Relaxed structures: amorphous SiO2/HfO2 with an oxide layer of 50% Li and 50% Y

Each slab has the added oxide between SiO2 below and HfO2 above. Learned potentials melted, quenched and relaxed it. DFT then relaxed only its middle, for up to 12 steps.

A slab (Hf24Li4O104Si24Y4), relaxed in r2SCAN:
160
Lattice="10.5 0 0 0 10.5 0 0 0 28" pbc="T T F"
O 5.556 5.339 5.243
O 2.915 6.08 5.27
O 3.831 10.454 5.283
O 4.749 7.971 5.364
O 6.627 9.704 5.387
O 1.243 9.675 5.518
Si 4.431 6.442 5.749
O 7.293 3.114 5.795
O 9.223 9.119 5.785
Si 5.069 9.499 5.822
O 1.045 4.351 5.904
O 0.517 7.113 5.902
Si 2.395 0.167 6.081
O 1.891 1.73 6.136
O 9.864 2.401 6.207
Si 6.113 4.17 6.242
Si 1.555 5.878 6.16
Si 0.204 8.68 6.294
Si 7.862 9.688 6.463
Si 0.844 2.901 6.64
O 4.822 3.277 6.714
Si 8.362 2.306 6.773
O 8.015 0.734 6.952
O 4.457 6.346 7.363
O 5.171 9.845 7.422
O 6.718 4.893 7.581
O 2.683 10.059 7.568
O 1.917 5.953 7.741
O 7.599 8.615 7.678
O 0.293 8.938 7.901
O 8.348 3.036 8.244
Si 4.509 2.993 8.294
O 0.941 3.118 8.254
Si 3.371 5.82 8.426
Si 4.021 10.445 8.403
O 3.85 1.557 8.493
Si 7.117 3.914 8.824
O 3.652 4.265 8.843
O 5.88 2.945 9.174
Si 7.968 8.569 9.265
Si 0.287 8.746 9.515
O 3.727 6.597 9.742
O 9.41 7.886 9.66
O 8.051 10.15 9.744
Si 0.621 2.852 9.789
O 3.868 9.712 9.88
O 9.82 1.931 10.011
O 6.904 7.579 9.978
O 7.507 4.911 10.064
O 1.683 8.219 10.112
O 0.036 10.1 10.4
Si 9.193 0.516 10.548
O 2.043 2.34 10.489
O 0.65 4.236 10.706
Si 7.131 6.266 10.934
Si 2.9 8.911 11.003
Si 4.061 6.19 11.254
Si 1.993 3.695 11.515
O 5.63 5.933 11.565
O 3.148 4.881 11.7
O 3.648 7.646 11.87
O 8.585 0.868 11.994
Li 1.692 0.984 12.139
O 8.208 6.655 12.069
O 2.39 9.773 12.236
O 1.848 2.931 12.889
O 8.437 9.12 13.239
Si 8.838 7.516 13.382
Si 8.907 0.174 13.463
O 0.007 0.416 13.662
O 10.42 7.529 13.672
Li 4.014 7.901 13.707
Li 3.376 4.04 13.755
O 5.157 4.23 14.136
Y 1.376 9.208 14.344
O 5.485 0.133 14.497
O 7.998 6.868 14.603
O 8.156 0.915 14.688
O 5.567 7.822 14.69
Y 6.128 2.297 14.807
Y 1.001 2.296 14.87
O 2.689 7.551 14.899
O 2.384 0.656 14.997
O 7.565 4.088 15.035
Hf 6.228 5.686 14.956
Li 1.52 5.954 14.973
O 2.211 4.126 15.124
Si 5.703 9.309 15.337
O 7.019 9.395 16.359
O 4.515 2.315 16.6
O 9.773 2.318 16.597
O 4.568 5.755 16.563
O 4.535 9.32 16.595
O 9.714 9.458 16.624
O 9.713 5.629 16.746
O 1.913 9.288 16.709
O 7.153 2.228 16.767
O 7.084 5.789 16.787
Y 8.447 7.545 16.805
Hf 8.403 0.572 16.913
O 1.942 2.317 16.898
O 1.957 5.884 16.877
Hf 3.037 7.561 16.943
Hf 3.006 0.573 16.951
Hf 3.008 4.114 16.979
Hf 8.32 4.062 16.974
Hf 0.453 2.333 18.341
Hf 5.714 2.283 18.283
Hf 0.469 5.84 18.314
Hf 5.707 5.82 18.311
Hf 0.467 9.303 18.28
Hf 5.759 9.291 18.349
O 6.9 0.456 18.414
O 6.832 7.627 18.424
O 1.584 0.529 18.487
O 6.84 4.036 18.457
O 1.581 4.085 18.516
O 1.608 7.62 18.505
O 4.325 0.55 18.673
O 9.533 0.617 18.676
O 9.541 3.964 18.742
O 4.324 4.064 18.698
O 4.304 7.551 18.66
O 9.612 7.578 18.713
O 0.181 2.304 20.395
O 5.431 2.304 20.393
O 0.182 5.804 20.397
O 5.432 5.806 20.395
O 0.185 9.299 20.4
O 5.432 9.302 20.396
O 2.904 2.312 20.589
O 8.153 2.303 20.587
O 2.903 5.814 20.591
O 8.155 5.807 20.591
O 2.904 9.309 20.59
O 8.156 9.303 20.59
Hf 4.019 0.56 20.876
Hf 9.27 0.554 20.878
Hf 4.019 4.063 20.877
Hf 9.269 4.055 20.877
Hf 4.021 7.561 20.879
Hf 9.273 7.555 20.882
Hf 1.434 2.31 21.979
Hf 6.681 2.303 21.977
Hf 1.433 5.811 21.983
Hf 6.684 5.804 21.98
Hf 1.436 9.308 21.984
Hf 6.685 9.303 21.98
O 0.138 0.56 22.352
O 2.58 0.561 22.401
O 5.386 0.558 22.351
O 7.829 0.554 22.402
O 0.138 4.06 22.353
O 2.58 4.062 22.403
O 5.388 4.059 22.351
O 7.829 4.052 22.401
O 0.142 7.555 22.358
O 2.585 7.562 22.41
O 5.392 7.556 22.353
O 7.834 7.556 22.408

A slab (Hf24Li4O104Si24Y4), relaxed in r2SCAN:
160
Lattice="10.5 0 0 0 10.5 0 0 0 28" pbc="T T F"
O 7.792 6.409 5.337
O 9.318 0.576 5.45
O 5.131 6.697 5.444
O 4.4 3.028 5.527
O 6.5 4.325 5.489
O 0.735 9.336 5.474
O 9.634 3.344 5.62
O 1.735 3.892 5.712
O 2.828 7.731 5.734
O 7.236 1.981 5.775
O 10.344 5.91 5.827
Si 6.416 5.857 5.911
Si 8.843 1.992 6.11
Si 5.953 2.95 6.091
O 9.013 8.357 6.09
Si 0.259 4.372 6.231
Si 9.833 9.723 6.186
Si 9.035 6.769 6.292
Si 2.049 9.017 6.331
Si 3.193 3.701 6.44
O 2.794 10.474 6.439
Si 3.943 6.858 6.547
O 3.531 5.275 6.921
O 6.294 5.914 7.54
O 3.059 2.506 7.562
O 9.304 1.963 7.679
O 5.747 2.725 7.68
Si 2.815 0.906 7.791
O 4.352 7.884 7.783
O 1.593 8.544 7.814
O 9.842 10.011 7.786
O 0.318 4.396 7.858
O 8.743 6.346 7.864
Si 10.226 0.905 8.513
O 1.346 0.961 8.482
Si 7.461 5.685 8.642
O 3.918 0.04 8.677
O 7.516 4.09 8.959
Si 4.242 8.947 9.011
Si 6.219 3.149 9.154
Si 1.036 4.772 9.236
Si 1.43 8.024 9.348
O 2.41 3.981 9.387
O 1.297 6.368 9.433
O 5.012 4.059 9.664
O 5.663 8.868 9.742
O 9.856 1.365 10.048
O 7.074 6.534 9.994
O 2.993 8.334 9.964
O 6.688 2.02 10.213
O 0.283 8.608 10.245
Si 3.618 3.726 10.423
O 0.03 4.18 10.356
Si 6.533 7.93 10.792
Si 10.133 2.722 10.983
O 3.737 2.364 11.241
O 7.876 8.623 11.288
O 3.48 4.872 11.548
O 8.712 3.149 11.61
Si 7.302 2.345 11.7
Li 8.894 10.23 11.75
Y 9.688 7.387 11.849
O 0.807 2.279 11.968
O 5.437 7.707 11.998
Y 3.141 6.955 12.078
Li 3.581 0.74 12.204
O 7.755 0.992 12.479
O 6.353 3.271 12.586
O 1.152 7.207 12.825
Y 4.202 3.563 13.202
O 1.471 10.473 13.246
Li 7.419 4.834 13.305
Si 1.218 1.555 13.389
O 8.504 6.367 13.438
O 5.201 0.338 13.497
O 9.675 8.867 13.472
O 3.256 8.562 13.557
O 2.643 2.19 13.853
O 3.702 5.721 13.892
Hf 5.152 8.895 13.896
O 10.363 1.804 14.242
Hf 1.176 8.688 14.248
Hf 7.064 0.85 14.378
O 5.974 7.137 14.685
O 7.217 9.421 14.706
O 5.771 4.662 14.811
Hf 8.518 7.73 14.831
Li 3.989 1.15 14.876
Si 4.841 6.017 14.954
O 5.769 2.202 15.184
O 10.332 7.595 15.634
Si 10.012 1.642 15.83
O 8.339 1.517 15.873
O 4.717 9.034 15.854
Si 5.788 3.563 16.043
O 2.012 8.655 16.154
O 0.225 0.305 16.396
O 3.647 0.91 16.549
O 4.335 6.351 16.454
O 0.007 2.963 16.552
O 4.297 3.723 16.692
O 7.697 7.068 16.73
O 7.119 3.921 16.903
Hf 5.824 7.744 17.036
Hf 3.346 9.637 17.358
Hf 0.654 7.572 17.602
O 2.032 6.01 17.903
O 5.875 1.247 18.026
O 9.725 6.081 17.996
Y 0.521 4.296 18.053
Hf 3.977 2.039 18.172
Hf 7.609 2.095 18.151
Hf 3.951 5.207 18.274
Hf 7.811 5.529 18.259
Hf 0.376 0.143 18.444
O 5.842 6.173 18.393
O 5.097 8.906 18.413
O 9.838 8.883 18.443
O 2.354 0.738 18.557
O 9.141 1.028 18.554
O 2.559 3.599 18.675
O 8.865 3.774 18.731
O 1.963 8.798 18.67
O 5.388 3.646 18.824
O 0.436 2.134 20.324
O 3.933 2.135 20.324
O 7.434 2.136 20.326
O 0.436 7.386 20.316
O 3.937 7.387 20.316
O 7.438 7.387 20.318
O 0.436 4.661 20.514
O 3.933 4.661 20.511
O 7.435 4.663 20.514
O 0.436 9.913 20.514
O 3.941 9.914 20.513
O 7.439 9.916 20.51
Hf 2.184 3.544 20.806
Hf 5.683 3.547 20.803
Hf 9.184 3.546 20.805
Hf 2.188 8.798 20.797
Hf 5.689 8.798 20.797
Hf 9.186 8.798 20.799
Hf 0.436 0.881 21.908
Hf 3.938 0.882 21.907
Hf 7.438 0.882 21.907
Hf 0.437 6.134 21.901
Hf 3.935 6.134 21.899
Hf 7.436 6.135 21.901
O 2.184 2.175 22.282
O 5.681 2.179 22.28
O 9.188 2.177 22.28
O 2.186 4.985 22.331
O 5.684 4.989 22.325
O 9.185 4.987 22.329
O 2.185 7.427 22.269
O 5.686 7.43 22.271
O 9.189 7.428 22.273
O 2.189 10.232 22.327
O 5.691 10.235 22.329
O 9.184 10.233 22.332

A slab (Hf24Li4O104Si24Y4), relaxed in r2SCAN:
160
Lattice="10.5 0 0 0 10.5 0 0 0 28" pbc="T T F"
O 3.676 7.601 5.111
O 3.082 10.198 5.245
O 5.307 5.463 5.326
O 2.122 2.226 5.408
O 2.661 4.949 5.402
O 0.123 4.007 5.603
O 5.762 9.239 5.618
Si 3.829 6.07 5.708
O 0.396 0.261 5.836
Si 4.127 9.036 5.79
O 7.866 4.524 5.86
O 7.292 7.121 5.851
O 8.358 9.813 5.915
Si 1.979 0.696 5.984
O 8.884 2.026 5.961
Si 1.704 3.715 5.965
Si 6.698 5.622 6.207
Si 9.169 3.607 6.285
Si 7.172 8.71 6.284
Si 9.377 0.523 6.413
O 3.804 6.419 7.291
O 4.008 9.13 7.407
O 2.336 0.606 7.578
O 1.901 3.538 7.567
O 6.119 5.39 7.759
O 9.402 3.874 7.87
O 7.287 8.563 7.918
O 9.405 0.626 8.04
O 8.967 6.445 8.154
Si 3.455 10.267 8.402
Si 4.685 5.792 8.482
Si 9.754 5.168 8.775
O 0.86 5.498 8.828
Si 8.414 7.812 8.829
O 4.608 0.813 8.925
Si 2.02 4.339 8.938
O 3.561 4.796 9.162
O 9.587 8.899 9.254
Si 9.682 0.017 9.477
O 2.688 9.462 9.603
O 5.124 6.789 9.668
O 0.605 0.706 9.875
O 1.656 3.242 10.088
O 7.652 7.488 10.211
O 5.275 2.983 10.275
Si 4.707 1.505 10.363
O 9.593 5.089 10.403
O 8.537 0.429 10.603
Si 1.511 1.76 10.746
O 6.778 5.078 10.694
Si 6.353 6.663 10.761
O 1.105 7.492 10.869
O 3.185 1.361 11.032
Si 2.161 8.707 11.007
O 5.8 0.656 11.331
Si 6.246 3.741 11.367
O 7.46 2.667 11.624
Si 7.443 1.051 11.662
O 3.551 8.437 11.787
Hf 0.169 6.002 11.87
O 1.485 9.817 12.037
O 0.739 1.862 12.121
O 5.962 7.156 12.199
O 5.396 4.02 12.686
Li 3.997 6.848 12.653
Li 6.796 8.674 12.821
Y 3.806 10.286 12.816
O 9.166 6.788 12.891
O 2.097 6.205 13.007
O 7.879 0.468 13.11
Y 10.395 0.175 13.228
Li 0.969 2.965 13.419
O 0.327 4.617 13.407
O 5.418 9.463 14.03
O 4.567 1.76 14.131
O 2.731 3.749 14.145
Si 1.743 5.1 14.134
Si 8.294 6.563 14.235
O 7.169 5.35 14.479
O 7.474 7.956 14.49
Hf 5.128 4.41 14.581
O 4.546 6.309 14.637
O 2.779 10.362 14.716
O 0.842 1.738 14.786
O 0.319 9.318 14.878
Y 6.284 0.693 15.087
Hf 5.685 7.837 15.301
Hf 3.009 1.995 15.392
O 9.159 6.279 15.565
O 1.537 5.552 15.682
Li 0.349 7.129 15.656
Si 1.676 9.63 15.655
O 6.403 3.391 15.938
O 3.949 3.766 16.335
O 8.804 0.711 16.517
Hf 10.359 2.066 16.507
O 9.276 3.624 16.5
Hf 7.825 4.939 16.518
O 2.096 8.286 16.457
O 4.73 1.183 16.612
O 5.771 9.352 16.674
O 1.685 0.278 16.833
O 6.147 6.472 16.867
O 1.779 2.679 17.231
Y 2.174 4.826 17.622
Hf 5.214 2.929 17.747
O 8.527 6.013 18.15
O 3.497 6.672 18.241
O 6.764 1.547 18.308
Hf 5.333 10.456 18.292
O 6.608 4.341 18.409
Hf 2.08 8.135 18.428
Hf 8.51 0.594 18.465
O 10.352 1.569 18.549
Hf 5.332 5.96 18.583
O 0.523 6.853 18.631
Hf 1.878 1.033 18.66
O 3.892 1.563 18.819
O 4.079 4.299 18.914
O 0.215 4.419 18.994
Si 9.84 5.789 18.954
O 3.711 9.368 18.96
O 0.77 9.602 19
O 7.287 9.582 18.982
O 2.127 0.286 20.602
O 5.627 0.289 20.597
O 9.118 0.288 20.599
O 2.129 5.538 20.607
O 5.631 5.54 20.608
O 9.12 5.539 20.61
O 2.131 3.009 20.796
O 5.628 3.012 20.801
O 9.126 3.012 20.798
O 2.13 8.259 20.798
O 5.633 8.258 20.801
O 9.129 8.258 20.798
Hf 0.38 4.125 21.087
Hf 3.88 4.125 21.089
Hf 7.377 4.129 21.092
Hf 0.379 9.374 21.084
Hf 3.882 9.373 21.082
Hf 7.379 9.375 21.082
Hf 2.129 1.536 22.185
Hf 5.628 1.534 22.185
Hf 9.126 1.538 22.184
Hf 2.13 6.788 22.19
Hf 5.631 6.788 22.195
Hf 9.129 6.789 22.194
O 0.372 0.241 22.555
O 3.881 0.239 22.555
O 7.374 0.242 22.556
O 0.38 2.682 22.608
O 3.877 2.681 22.614
O 7.377 2.684 22.615
O 0.38 5.492 22.562
O 3.88 5.491 22.564
O 7.377 5.492 22.572
O 0.38 7.934 22.613
O 3.88 7.933 22.612
O 7.382 7.936 22.617

A slab (Hf24Li4O104Si24Y4), relaxed in r2SCAN:
160
Lattice="10.5 0 0 0 10.5 0 0 0 29" pbc="T T F"
O 2.317 4.683 5.461
O 10.159 4.002 5.623
O 4.77 3.497 5.654
O 4.715 6.122 5.731
O 7.372 3.883 6.013
Si 3.841 4.795 6.053
O 1.594 2.268 6.234
Si 1.159 3.825 6.249
O 6.919 7.622 6.265
O 6.469 1.469 6.486
Si 6.066 3.047 6.537
O 2.811 0.039 6.607
Si 8.874 3.632 6.575
O 8.157 9.908 6.608
Si 5.41 7.195 6.741
O 4.389 8.449 6.809
O 8.982 2.022 6.868
O 9.612 7.793 7.021
Si 8.081 8.376 7.149
Si 7.846 0.887 7.164
Si 2.26 1.358 7.383
Si 3.17 9.232 7.5
O 3.602 4.779 7.652
O 1.856 8.238 7.667
O 1.033 4.197 7.836
O 8.996 4.578 7.897
O 5.712 3.369 8.109
Si 0.318 7.854 8.142
O 3.384 2.216 8.196
O 5.585 6.609 8.256
O 1.217 0.791 8.486
Si 4.162 3.597 8.595
O 7.768 0.681 8.749
O 7.567 8.204 8.708
Si 10.361 4.846 8.75
O 0.245 6.421 8.916
O 3.718 9.927 8.877
O 10.392 9.069 9.119
Si 6.434 7.314 9.437
Si 0.5 10.464 9.64
O 4.031 4.073 10.098
O 10.287 4.259 10.237
Si 8.232 0.722 10.281
O 5.382 8.259 10.272
Si 4.415 9.597 10.333
O 9.832 0.834 10.358
O 7.07 6.182 10.373
O 1.605 10.161 10.719
O 5.212 0.421 10.777
O 7.411 1.838 11.175
O 7.618 9.991 11.201
Si 4.359 4.121 11.673
O 3.589 9.155 11.702
Si 6.489 0.582 11.799
Si 7.106 5.488 11.849
O 5.953 4.338 11.94
Si 10.095 4.441 11.862
O 8.509 4.767 12.139
Li 1.964 2.218 12.221
O 3.687 5.535 12.242
Li 4.771 7.561 12.195
Si 2.054 9.628 12.18
O 3.767 2.821 12.372
O 0.381 5.772 12.377
O 0.14 3.08 12.53
O 1.331 8.232 12.527
O 6.711 6.753 12.811
O 1.802 0.402 13.113
O 6.126 0.579 13.331
Si 0.76 6.979 13.402
Y 10.157 1.358 13.894
Si 3.551 5.738 13.866
O 2.083 6.358 14.254
O 4.64 6.88 14.258
Y 4.466 2.078 14.412
Si 6.316 6.887 14.434
O 10.118 7.432 14.402
O 3.78 4.384 14.675
O 6.631 8.336 15.015
O 8.648 10.256 15.003
O 6.839 5.494 15.053
O 8.996 2.572 15.182
O 4.376 10.487 15.293
O 1.084 1.798 15.408
Hf 6.497 10.352 15.426
O 6.342 2.136 15.456
O 1.452 9.127 15.501
Hf 7.483 3.788 15.9
Hf 9.95 8.918 15.884
Li 2.164 7.516 15.998
Hf 2.403 0.302 16.183
O 3.62 2.156 16.447
Y 2.413 4.321 16.475
Hf 10.052 2.234 16.997
O 0.026 0.142 17.094
O 8.992 4.061 17.164
O 1.69 6.285 17.29
O 9.414 7.714 17.273
O 6.417 0.286 17.419
O 6.339 3.763 17.584
Li 10.086 5.811 17.644
O 1.103 3.232 17.741
O 6.833 6.793 17.73
Hf 5.21 2.043 17.965
O 2.396 10.328 18.014
O 3.733 4.333 18.123
Hf 5.368 5.704 18.39
O 8.944 1.702 18.577
O 4.046 7.064 18.846
Hf 8.219 7.457 19.016
Hf 0.64 10.343 19.08
Hf 2.172 6.873 19.227
O 9.212 9.471 19.186
Hf 7.547 0.076 19.324
O 3.864 1.969 19.294
Y 8.112 3.803 19.326
O 9.106 5.747 19.293
Hf 2.356 3.213 19.439
O 6.486 1.807 19.683
O 1.062 1.681 19.846
O 1.519 5.111 19.848
O 1.188 8.552 19.761
O 6.725 8.809 19.752
O 6.334 5.12 19.903
O 2.473 3.473 21.48
O 7.724 3.47 21.483
O 2.469 6.98 21.478
O 7.721 6.969 21.482
O 2.475 10.472 21.476
O 7.726 10.465 21.483
O 5.2 3.472 21.677
O 10.448 3.473 21.672
O 5.196 6.972 21.674
O 10.445 6.974 21.671
O 5.201 10.471 21.676
O 10.45 10.472 21.671
Hf 1.066 1.723 21.961
Hf 6.316 1.721 21.969
Hf 1.062 5.225 21.962
Hf 6.313 5.223 21.968
Hf 1.065 8.723 21.96
Hf 6.314 8.721 21.967
Hf 3.728 3.471 23.064
Hf 8.98 3.47 23.064
Hf 3.725 6.973 23.062
Hf 8.978 6.971 23.064
Hf 3.728 10.47 23.061
Hf 8.983 10.469 23.063
O 2.437 1.724 23.433
O 7.689 1.723 23.439
O 2.433 5.227 23.433
O 7.687 5.223 23.438
O 2.436 8.728 23.433
O 7.687 8.72 23.44
O 4.877 1.721 23.49
O 10.129 1.72 23.484
O 4.874 5.222 23.49
O 10.127 5.222 23.487
O 4.876 8.719 23.489
O 10.129 8.722 23.487

A slab (Hf24Li4O104Si24Y4), relaxed in r2SCAN:
160
Lattice="10.5 0 0 0 10.5 0 0 0 28" pbc="T T F"
O 1.498 8.148 5.052
O 4.139 8.991 5.181
O 9.318 9.075 5.154
O 6.758 9.815 5.421
O 3.448 6.298 5.471
Si 2.994 7.885 5.655
Si 0.307 8.926 5.843
O 0.81 10.486 5.946
Si 5.265 9.789 6.107
Si 8.231 9.89 6.08
O 5.073 0.924 6.282
O 8.931 0.849 6.471
O 4.364 3.748 6.512
O 0.397 2.699 6.724
Si 3.603 5.219 6.732
Si 0.012 1.104 6.834
Si 4.455 2.186 7.119
O 2.082 4.79 7.163
O 2.952 1.601 7.317
O 2.825 8.132 7.262
O 10.45 8.149 7.261
O 5.263 8.869 7.485
O 8.076 9.159 7.513
Si 1.056 3.74 7.832
O 4.382 6.175 7.84
O 8.307 6.559 7.932
Si 4.171 7.804 8.121
Si 9.045 8.014 8.091
O 0.596 0.721 8.332
O 5.297 2.321 8.518
O 6.665 4.502 8.633
O 10.365 4.466 8.639
Si 2.056 1.378 8.65
O 1.852 2.933 9.033
Si 7.585 5.732 9.181
Li 6.22 9.183 9.308
Si 6.032 3.324 9.546
O 2.926 0.429 9.616
O 4.122 8.205 9.659
O 9.207 8.339 9.671
O 6.598 6.719 10.036
Si 10.01 4.31 10.227
O 5.605 0.244 10.276
O 8.612 5.179 10.281
O 7.051 2.413 10.428
O 4.978 3.997 10.558
O 10.015 2.845 10.686
O 8.287 0.131 10.819
Si 4.035 0.484 10.802
Li 0.528 7.388 11.015
O 0.559 5.304 11.051
Si 8.815 9.068 11.141
Si 6.871 0.941 11.158
Si 3.695 8.18 11.282
Li 9.666 1.373 11.509
O 3.777 1.861 11.562
Si 6.501 7.13 11.644
O 2.249 7.702 11.615
O 7.353 8.509 11.604
O 3.799 9.743 11.789
Si 4.18 3.429 11.867
O 2.874 4.349 11.938
O 4.941 7.403 11.95
O 10.087 8.824 12.029
Si 1.411 4.851 12.376
O 6.422 1.07 12.662
O 7.067 6.162 12.759
O 9.118 1.999 13.176
O 5.063 3.355 13.172
O 0.664 3.709 13.238
O 1.377 6.019 13.453
Y 7.303 3.195 13.654
Y 1.383 8.213 13.842
Si 10.454 2.409 13.918
O 1.092 1.278 13.972
O 8.753 5.147 14.329
Si 7.359 5.975 14.42
Y 4.718 1.14 14.504
Li 4.648 4.172 14.912
O 6.332 4.861 14.897
O 2.924 10.244 14.862
O 10.294 7.307 15.132
O 3.435 2.642 15.249
Y 0.264 5.246 15.205
Si 1.49 0.367 15.273
O 6.605 2.063 15.276
O 7.183 7.33 15.275
O 2.806 7.387 15.309
O 0.339 9.734 15.29
O 10.167 2.978 15.404
O 1.451 1.211 16.726
Hf 10.272 8.243 16.836
O 4.888 1.074 16.892
O 8.469 9.307 16.997
O 1.518 3.849 17.109
Hf 3.175 7.878 17.092
O 5.062 8.746 17.111
O 8.566 1.417 17.177
Hf 6.74 2.414 17.215
Hf 3.276 2.504 17.195
O 4.997 3.711 17.157
O 8.413 3.903 17.163
Hf 7.01 7.912 17.183
O 1.616 9.106 17.276
Hf 10.14 2.649 17.408
O 0.961 6.579 17.461
O 8.83 6.857 17.669
O 3.46 6.21 18.21
O 6.467 6.251 18.242
Hf 8.524 0.002 18.645
Hf 1.633 5.152 18.607
Hf 8.309 5.199 18.622
Hf 4.971 10.318 18.557
O 3.213 1.097 18.743
Hf 4.995 4.972 18.678
Hf 1.518 10.482 18.704
O 6.655 1.055 18.751
O 10.389 1.251 18.878
O 10.227 4.163 19.015
O 3.236 3.815 19.105
O 6.741 3.832 19.132
O 3.304 9.072 19.13
O 6.823 9.061 19.063
O 10.219 9.168 19.056
O 1.51 5.033 20.753
O 5.009 5.029 20.756
O 8.491 5.032 20.758
O 1.508 10.284 20.758
O 4.993 10.276 20.753
O 8.513 10.278 20.758
O 5.002 2.5 20.939
O 8.498 2.506 20.945
O 1.508 7.756 20.945
O 5.006 7.752 20.947
O 1.503 2.51 20.956
O 8.509 7.756 20.955
Hf 3.256 3.623 21.236
Hf 6.748 3.625 21.241
Hf 10.25 3.621 21.238
Hf 3.257 8.874 21.238
Hf 6.756 8.867 21.237
Hf 10.26 8.875 21.244
Hf 1.504 1.037 22.342
Hf 5 1.036 22.334
Hf 8.501 1.039 22.336
Hf 1.508 6.289 22.336
Hf 5.005 6.285 22.34
Hf 8.504 6.285 22.342
O 3.257 4.996 22.708
O 6.75 4.993 22.718
O 10.253 4.996 22.704
O 3.252 10.245 22.714
O 6.75 10.245 22.7
O 10.258 10.247 22.715
O 3.257 2.188 22.765
O 6.748 2.186 22.765
O 10.246 2.186 22.764
O 3.255 7.438 22.766
O 6.755 7.435 22.767
O 10.26 7.435 22.767

A slab (Hf24Li4O104Si24Y4), relaxed in r2SCAN:
160
Lattice="10.5 0 0 0 10.5 0 0 0 28" pbc="T T F"
O 9.98 6.447 5.032
O 8.835 9.25 5.053
O 1.002 4.284 5.378
O 8.344 1.584 5.459
Si 9.176 7.733 5.67
O 4.013 0.08 5.833
O 3.7 4.014 5.795
O 8.813 4.104 5.773
O 5.351 8.254 5.826
O 2.123 1.965 5.899
Si 10.143 5.045 5.872
O 7.734 7.048 5.862
Si 8.335 0.041 5.981
O 6.27 3.27 6.044
Si 2.203 3.553 6.204
Si 7.845 2.907 6.295
O 1.362 9.98 6.257
O 6.756 10.362 6.321
O 5.545 5.747 6.414
Si 5.262 9.753 6.45
Si 2.582 0.539 6.486
Si 6.294 7.138 6.543
Si 5.084 4.227 6.612
O 10.095 8.07 6.967
O 9.394 0.018 7.237
Si 0.196 9.522 7.322
O 10.331 5.324 7.475
O 1.98 3.914 7.792
O 7.871 2.614 7.91
O 4.989 9.603 8.037
O 2.798 0.661 8.085
O 6.611 7.559 8.091
O 4.756 4.007 8.181
Si 0.583 4.335 8.521
O 10.26 2.956 8.694
O 0.914 9.46 8.771
Si 6.087 8.81 8.979
Si 8.789 2.615 9.237
O 7.428 9.648 9.289
Si 2.049 10.472 9.372
Si 4.735 4.377 9.748
O 0.853 5.118 9.894
O 8.975 1.185 9.963
O 3.511 5.431 10.014
O 6.478 1.439 10.09
O 6.114 5.11 10.159
Li 10.208 6.884 10.17
O 2.996 9.474 10.173
O 8.348 3.774 10.255
Si 7.667 0.326 10.382
O 1.462 1.035 10.449
O 5.359 8.46 10.384
O 4.465 3.007 10.619
Si 2.116 5.712 10.765
Si 7.564 5.031 10.913
O 8.513 6.358 10.9
O 1.577 7.173 11.123
Si 5.388 1.807 11.223
Si 4.203 9.28 11.197
O 4.759 0.297 11.565
O 7.661 10.268 11.863
Si 1.165 1.322 12.023
O 0.661 2.856 12.186
O 2.233 4.99 12.232
O 7.322 4.822 12.501
O 6.04 2.148 12.635
O 3.843 8.599 12.594
O 0.072 0.326 12.691
O 2.547 1.122 12.878
Si 1.066 4.164 13.057
Y 8.678 6.654 13.119
Y 1.985 7.582 13.268
O 10.34 5.159 13.385
O 10.233 8.305 13.535
Y 6.277 10.343 13.459
O 6.957 8.175 13.876
Si 10.494 9.846 14.009
Y 6.78 3.495 14.2
O 1.693 9.614 14.321
Si 2.704 0.467 14.364
O 1.78 3.799 14.461
O 4.275 0.353 14.813
O 4.722 5.89 14.794
O 7.074 1.242 14.935
O 7.713 5.654 14.984
O 4.856 3.181 15.055
O 1.927 6.346 15.081
Hf 6.316 6.951 15.223
O 9.588 10.496 15.18
Li 0.34 4.974 15.311
O 1.867 1.307 15.43
Hf 3.378 4.566 15.429
Hf 5.091 1.575 16.429
Hf 8.392 1.103 16.533
O 6.951 2.812 16.791
O 3.358 2.967 16.94
O 10.362 7.867 16.927
O 3.211 8.175 16.937
O 10.166 2.262 17.047
Hf 1.615 6.859 16.984
O 6.691 7.693 17.019
O 0.535 5.11 17.25
O 6.426 0.205 17.253
Hf 1.731 1.591 17.34
O 3.171 5.487 17.286
Li 8.679 6.723 17.465
O 3.646 0.563 17.595
Li 4.771 6.863 17.813
O 8.753 10.244 17.966
O 8.504 5.034 18.211
O 1.283 10.396 18.302
Hf 10.108 3.81 18.444
Hf 6.904 9.091 18.418
Hf 6.922 3.89 18.523
O 5.365 5.177 18.481
Hf 10.256 9.024 18.506
Hf 3.196 9.315 18.481
Hf 3.69 4.053 18.626
O 1.61 2.943 18.949
O 5.114 2.647 18.975
O 1.588 7.877 18.999
O 5.029 8.398 19.004
O 8.498 2.6 19.076
O 8.542 7.952 19.053
O 10.312 3.911 20.649
O 3.31 3.91 20.653
O 6.815 3.914 20.655
O 3.326 9.164 20.66
O 6.821 9.165 20.665
O 10.317 9.161 20.662
O 3.317 1.388 20.85
O 10.317 1.387 20.844
O 3.317 6.64 20.847
O 10.317 6.64 20.848
O 6.817 1.391 20.856
O 6.816 6.641 20.855
Hf 1.566 2.505 21.134
Hf 5.066 2.506 21.141
Hf 8.568 2.506 21.137
Hf 1.567 7.756 21.142
Hf 5.068 7.757 21.147
Hf 8.568 7.76 21.147
Hf 3.313 5.17 22.234
Hf 6.815 5.171 22.239
Hf 10.315 5.169 22.232
Hf 3.318 10.422 22.241
Hf 6.818 10.423 22.246
Hf 10.319 10.424 22.24
O 1.563 3.88 22.603
O 5.064 3.88 22.608
O 8.566 3.882 22.606
O 1.57 9.131 22.611
O 5.069 9.133 22.616
O 8.569 9.133 22.619
O 1.565 1.073 22.665
O 5.065 1.073 22.67
O 8.572 1.074 22.667
O 1.566 6.32 22.663
O 5.062 6.32 22.67
O 8.568 6.321 22.667
